Relaxed structures from a DFT study of these cases:
- the reaction Zr* + THF(g) → Zr(THF)* at a top Zr atom (originally bonded to already come out onto the surface, 6.4 Å from its site, and has 6 F) on fluorinated monoclinic ZrO2(-111), with 18.0 F per nm²
- the reaction Zr(THF)* + 4 F* → Zr vacancy + ZrF4(THF)(g) at a top Zr atom (originally bonded to already come out onto the surface, 6.4 Å from its site, and has 6 F) on fluorinated monoclinic ZrO2(-111), with 18.0 F per nm²
- the reaction Zr* + 4 F* → Zr vacancy + ZrF4(g) at a top Zr atom (originally bonded to already come out onto the surface, 6.4 Å from its site, and has 6 F) on fluorinated monoclinic ZrO2(-111), with 18.0 F per nm²
- the reaction Zr* + 4 F* + THF(g) → Zr vacancy + ZrF4(THF)(g) at a top Zr atom (originally bonded to already come out onto the surface, 6.4 Å from its site, and has 6 F) on fluorinated monoclinic ZrO2(-111), with 18.0 F per nm²
- a top Zr atom (originally bonded to already come out onto the surface, 6.4 Å from its site, and has 6 F) carrying 1 THF on fluorinated monoclinic ZrO2(-111), with 18.0 F per nm²

They can include metastable forms and reference structures, such as a clean host or a free molecule. Learned potentials proposed many of the starting structures, and made any amorphous part.

A slab (C4F48H8O49Zr36), relaxed in r2SCAN+rVV10 with the first 48 atoms held:
145
Lattice="11.9703 0 0 -4.9808 11.1149 0 0 0 30" pbc="T T F"
F 9.416 1.998 6.005
F 3.769 5.708 6.004
F -1.879 9.416 6
F 6.556 1.361 6.582
F 0.907 5.067 6.582
F 7.224 8.771 6.582
F 2.499 2.951 6.812
F 8.819 6.657 6.812
F 3.168 10.36 6.813
F -0.054 2.424 6.918
F 6.268 6.127 6.92
F 0.618 9.832 6.919
F 1.662 0.015 7.116
F 7.983 3.722 7.116
F 2.332 7.427 7.116
F 10.669 0.321 7.457
F 5.018 4.027 7.457
F -0.633 7.733 7.457
Zr 9.733 2.516 7.792
Zr 4.082 6.221 7.793
Zr -1.568 9.925 7.79
O 4.276 0.652 7.855
O -1.375 4.358 7.854
O 4.945 8.062 7.856
Zr 6.382 0.217 8.083
Zr 0.73 3.923 8.081
Zr 7.05 7.628 8.082
Zr 3.832 2.529 8.253
Zr -1.818 6.235 8.253
Zr 4.502 9.94 8.254
F 8.421 0.907 8.529
F 2.77 4.612 8.528
F -2.88 8.319 8.529
Zr 0.496 0.382 8.725
Zr 6.815 4.087 8.724
Zr 1.165 7.793 8.724
F 1.828 2.098 8.913
F 8.149 5.802 8.914
F 2.499 9.507 8.915
O 5.924 2.207 8.965
O 0.273 5.912 8.964
O 6.593 9.617 8.966
O -0.662 2.122 9.224
O 5.658 5.827 9.225
O 0.008 9.533 9.225
O 8.57 3.279 9.473
O 2.92 6.984 9.473
O -2.73 10.69 9.473
O 3.84 2.948 10.209
O -1.815 6.637 10.209
O 4.529 10.405 10.197
O 6.671 0.239 10.535
O 1.002 3.939 10.543
O 7.338 7.631 10.558
O 0.227 0.304 10.831
O 6.551 4.005 10.819
O 0.898 7.704 10.848
Zr 5.553 2.018 11.129
Zr -0.117 5.744 11.166
Zr 6.223 9.434 11.155
O 4.253 0.465 11.302
Zr -0.263 2.356 11.295
Zr 6.034 6.073 11.348
O 4.911 7.871 11.26
O -1.397 4.143 11.37
Zr 0.395 9.781 11.359
Zr 8.612 3.541 11.488
Zr 2.968 7.254 11.516
Zr -2.688 10.956 11.542
O 9.754 1.749 11.623
O 4.064 5.438 11.563
O -1.572 9.144 11.565
Zr 8.459 0.15 11.78
Zr 2.794 3.848 11.802
Zr -2.847 7.572 11.803
O 2.48 9.317 12.046
O 1.754 1.901 12.092
O 8.091 5.559 12.104
O 7.34 1.999 12.334
O 1.67 5.666 12.381
O -3.978 9.393 12.366
O 4.551 2.968 12.694
O -1.165 6.607 12.703
O 5.156 10.299 12.687
F -0.191 2.659 13.416
O 6.032 6.434 13.402
O 0.489 10.117 13.402
O 2.681 0.034 13.629
O 3.265 7.424 13.628
F 8.817 3.707 13.697
O 2.442 3.704 13.945
O -3.257 7.428 13.92
O 8.093 0.022 13.973
Zr 1.49 1.671 14.245
Zr 7.682 5.558 14.193
F 0.779 7.56 14.175
Zr 2.169 9.213 14.158
O 0.177 0.147 14.354
Zr 7.553 2.02 14.631
F 0.058 5.233 14.618
Zr 2.071 5.731 14.554
F 6.248 8.839 14.626
O 5.66 1.437 14.747
Zr 4.584 3.34 14.689
O 6.55 3.871 14.655
Zr -3.545 9.472 14.656
Zr 5.225 10.865 14.722
F 9.749 1.714 14.825
Zr -1.259 6.986 14.779
O -1.49 8.98 14.908
O 4.103 5.33 14.979
Zr 4.866 7.185 15.204
Zr -0.639 10.875 15.179
F 3.326 1.751 15.291
F 3.969 9.232 15.347
F 9.37 5.523 15.466
F 6.717 6.315 15.822
F 1.169 9.802 15.808
F 2.594 7.254 15.891
F -2.795 10.919 15.979
F 1.066 2.433 16.112
F 8.118 8.587 16.322
F 7.795 1.932 16.526
F 1.812 4.865 16.459
F -0.455 6.94 16.533
F 5.588 10.815 16.609
F 4.075 3.419 16.822
H 10.057 3.369 16.909
F 4.539 0.137 17.027
F 4.91 7.453 17.072
H -0.35 5.051 17.742
Zr 2.245 3.305 17.808
H -0.232 1.306 17.926
C 9.974 3.598 17.973
H 9.069 4.181 18.135
H 9.402 1.524 18.383
C -0.757 4.321 18.44
F 2.491 1.573 18.509
O 0.229 3.233 18.581
C -0.485 1.939 18.774
C 10.018 2.315 18.803
F 2.721 4.478 19.204
H -0.876 4.774 19.426
H -0.099 1.505 19.693
H 9.688 2.514 19.825

A slab (C4F48H8O49Zr36), relaxed in r2SCAN+rVV10 with the first 48 atoms held:
145
Lattice="11.9703 0 0 -4.9808 11.1149 0 0 0 30" pbc="T T F"
F 9.416 1.998 6.005
F 3.769 5.708 6.004
F -1.879 9.416 6
F 6.556 1.361 6.582
F 0.907 5.067 6.582
F 7.224 8.771 6.582
F 2.499 2.951 6.812
F 8.819 6.657 6.812
F 3.168 10.36 6.813
F -0.054 2.424 6.918
F 6.268 6.127 6.92
F 0.618 9.832 6.919
F 1.662 0.015 7.116
F 7.983 3.722 7.116
F 2.332 7.427 7.116
F 10.669 0.321 7.457
F 5.018 4.027 7.457
F -0.633 7.733 7.457
Zr 9.733 2.516 7.792
Zr 4.082 6.221 7.793
Zr -1.568 9.925 7.79
O 4.276 0.652 7.855
O -1.375 4.358 7.854
O 4.945 8.062 7.856
Zr 6.382 0.217 8.083
Zr 0.73 3.923 8.081
Zr 7.05 7.628 8.082
Zr 3.832 2.529 8.253
Zr -1.818 6.235 8.253
Zr 4.502 9.94 8.254
F 8.421 0.907 8.529
F 2.77 4.612 8.528
F -2.88 8.319 8.529
Zr 0.496 0.382 8.725
Zr 6.815 4.087 8.724
Zr 1.165 7.793 8.724
F 1.828 2.098 8.913
F 8.149 5.802 8.914
F 2.499 9.507 8.915
O 5.924 2.207 8.965
O 0.273 5.912 8.964
O 6.593 9.617 8.966
O -0.662 2.122 9.224
O 5.658 5.827 9.225
O 0.008 9.533 9.225
O 8.57 3.279 9.473
O 2.92 6.984 9.473
O -2.73 10.69 9.473
O 3.827 2.943 10.207
O -1.818 6.653 10.202
O 4.527 10.384 10.204
O 6.655 0.233 10.504
O 0.975 3.877 10.504
O 7.35 7.653 10.54
O 0.239 0.302 10.834
O 6.553 3.997 10.83
O 0.877 7.728 10.83
Zr 5.555 2.014 11.086
Zr -0.088 5.716 11.121
Zr 6.222 9.421 11.136
O 4.243 0.472 11.322
Zr -0.291 2.343 11.289
Zr 6.025 6.061 11.335
O 4.943 7.861 11.278
O -1.394 4.137 11.377
Zr 0.385 9.773 11.357
O 4.079 5.426 11.534
Zr 2.944 7.229 11.539
Zr -2.681 10.962 11.543
O 9.718 1.738 11.604
Zr 8.606 3.56 11.56
O -1.583 9.148 11.596
Zr 8.433 0.146 11.763
Zr 2.755 3.906 11.796
Zr -2.874 7.562 11.782
O 2.443 9.33 12.036
O 8.063 5.62 12.089
O 1.758 1.894 12.155
O 1.684 5.673 12.153
O 7.287 1.946 12.337
O -3.983 9.398 12.398
O 4.573 2.995 12.666
O -1.186 6.592 12.675
O 5.194 10.342 12.689
F -0.271 2.505 13.411
O 5.921 6.178 13.449
O 0.468 10.139 13.428
O 3.471 7.574 13.578
O 8.743 3.699 13.687
O -2.289 11.097 13.693
O 2.462 3.735 13.936
O -3.251 7.403 13.929
O 8.13 0.029 13.955
F 0.811 7.585 14.028
Zr 2.188 9.159 14.141
Zr 7.735 5.45 14.21
Zr 1.478 1.712 14.259
F 0.108 5.062 14.316
O 0.219 0.101 14.485
Zr 7.778 2.098 14.538
F 6.205 8.74 14.493
F 5.658 1.375 14.618
Zr 4.578 3.345 14.577
Zr -1.124 6.872 14.642
Zr -3.531 9.43 14.614
Zr 5.231 10.737 14.682
O 6.513 3.775 14.783
F 9.831 1.597 15.002
O -1.485 8.829 15.049
Zr 4.775 6.999 15.069
Zr -0.658 10.725 15.185
F 3.378 1.836 15.381
O 4.012 5.123 15.363
F 3.888 9.235 15.408
Zr 1.8 5.124 15.545
F -2.487 5.57 15.491
F 0.967 2.97 15.775
F 6.706 6.244 15.795
F 1.119 9.642 15.81
F 2.614 7.046 15.854
F -2.66 10.785 16.039
F 0.151 6.401 16.25
F 7.643 1.8 16.417
F 7.817 8.727 16.388
F 5.743 10.404 16.618
F 4.73 0.278 16.921
F 5.157 7.761 16.914
F 2.053 4.639 17.337
Zr 6.482 9.017 18.218
F -4.277 10.501 18.411
F 7.275 7.304 18.587
F 4.782 9.451 18.987
H -3.353 7.946 20.329
H -2.442 10.189 20.277
O 6.899 9.064 20.488
H 5.797 10.796 20.642
H 0.974 0.716 20.672
C -3.781 8.666 21.019
C -3.004 9.966 21.182
C 6.556 10.272 21.217
C -4.1 11.032 21.405
H 8 8.179 21.981
H -2.303 9.902 22.014
H 6.126 9.954 22.171
H 0.928 0.358 22.401

A slab (C4F48H8O49Zr36), relaxed in r2SCAN+rVV10 with the first 48 atoms held:
145
Lattice="11.9703 0 0 -4.9808 11.1149 0 0 0 30" pbc="T T F"
F 9.416 1.998 6.005
F 3.769 5.708 6.004
F -1.879 9.416 6
F 6.556 1.361 6.582
F 0.907 5.067 6.582
F 7.224 8.771 6.582
F 2.499 2.951 6.812
F 8.819 6.657 6.812
F 3.168 10.36 6.813
F -0.054 2.424 6.918
F 6.268 6.127 6.92
F 0.618 9.832 6.919
F 1.662 0.015 7.116
F 7.983 3.722 7.116
F 2.332 7.427 7.116
F 10.669 0.321 7.457
F 5.018 4.027 7.457
F -0.633 7.733 7.457
Zr 9.733 2.516 7.792
Zr 4.082 6.221 7.793
Zr -1.568 9.925 7.79
O 4.276 0.652 7.855
O -1.375 4.358 7.854
O 4.945 8.062 7.856
Zr 6.382 0.217 8.083
Zr 0.73 3.923 8.081
Zr 7.05 7.628 8.082
Zr 3.832 2.529 8.253
Zr -1.818 6.235 8.253
Zr 4.502 9.94 8.254
F 8.421 0.907 8.529
F 2.77 4.612 8.528
F -2.88 8.319 8.529
Zr 0.496 0.382 8.725
Zr 6.815 4.087 8.724
Zr 1.165 7.793 8.724
F 1.828 2.098 8.913
F 8.149 5.802 8.914
F 2.499 9.507 8.915
O 5.924 2.207 8.965
O 0.273 5.912 8.964
O 6.593 9.617 8.966
O -0.662 2.122 9.224
O 5.658 5.827 9.225
O 0.008 9.533 9.225
O 8.57 3.279 9.473
O 2.92 6.984 9.473
O -2.73 10.69 9.473
O 3.827 2.943 10.206
O -1.819 6.653 10.202
O 4.527 10.383 10.206
O 6.655 0.233 10.504
O 0.974 3.877 10.503
O 7.349 7.654 10.543
O 0.239 0.302 10.834
O 6.553 3.996 10.829
O 0.876 7.729 10.83
Zr 5.557 2.012 11.085
Zr -0.089 5.716 11.122
Zr 6.22 9.424 11.142
O 4.243 0.472 11.322
Zr -0.29 2.343 11.29
Zr 6.027 6.061 11.331
O 4.942 7.86 11.281
O -1.394 4.137 11.379
Zr 0.385 9.775 11.357
O 4.08 5.427 11.534
Zr 2.942 7.229 11.535
Zr -2.681 10.963 11.545
O 9.719 1.738 11.602
Zr 8.607 3.558 11.558
O -1.583 9.149 11.596
Zr 8.437 0.145 11.769
Zr 2.756 3.906 11.793
Zr -2.873 7.563 11.783
O 2.443 9.331 12.037
O 8.064 5.618 12.088
O 1.756 1.895 12.157
O 1.684 5.673 12.15
O 7.288 1.944 12.337
O -3.981 9.4 12.399
O 4.574 2.995 12.662
O -1.185 6.595 12.677
O 5.193 10.345 12.696
F -0.274 2.503 13.414
O 5.925 6.176 13.448
O 0.466 10.139 13.429
O 3.462 7.568 13.574
O 8.746 3.695 13.687
O -2.29 11.104 13.696
O 2.465 3.737 13.931
O -3.253 7.399 13.929
O 8.129 0.028 13.962
F 0.814 7.581 14.034
Zr 2.182 9.163 14.139
Zr 7.743 5.445 14.207
Zr 1.476 1.713 14.26
F 0.108 5.061 14.31
O 0.22 0.101 14.492
Zr 7.779 2.096 14.542
F 6.201 8.732 14.473
F 5.656 1.375 14.611
Zr 4.579 3.341 14.572
Zr -1.123 6.871 14.646
Zr -3.53 9.428 14.616
Zr 5.235 10.734 14.704
O 6.513 3.776 14.776
F 9.827 1.594 15.019
Zr 4.775 6.999 15.039
O -1.484 8.828 15.041
Zr -0.661 10.726 15.193
F 3.373 1.84 15.382
O 4.017 5.122 15.358
F 3.882 9.225 15.403
Zr 1.801 5.122 15.538
F -2.487 5.567 15.493
F 0.978 2.988 15.776
F 6.715 6.228 15.806
F 1.117 9.642 15.813
F 2.623 7.042 15.863
F -2.659 10.774 16.046
F 0.159 6.394 16.247
F 7.626 1.825 16.422
F 7.807 8.71 16.37
F 5.747 10.36 16.618
F 4.744 0.305 16.912
F 5.182 7.77 16.88
F 2.078 4.66 17.338
H 4.565 4.814 18.111
Zr 6.517 8.93 18.248
H 6.779 5.769 18.332
F -4.412 10.487 18.593
H 3.601 7.305 18.792
F 7.972 7.835 18.875
C 4.948 4.851 19.135
C 6.149 5.77 19.219
F 5.054 9.638 19.266
O 5.588 7.11 19.378
H 5.184 3.835 19.452
C 4.162 7.012 19.684
H 2.911 5.245 19.855
C 3.939 5.556 20.038
H 6.772 5.57 20.093
H 3.954 7.718 20.484
H 4.179 5.374 21.089
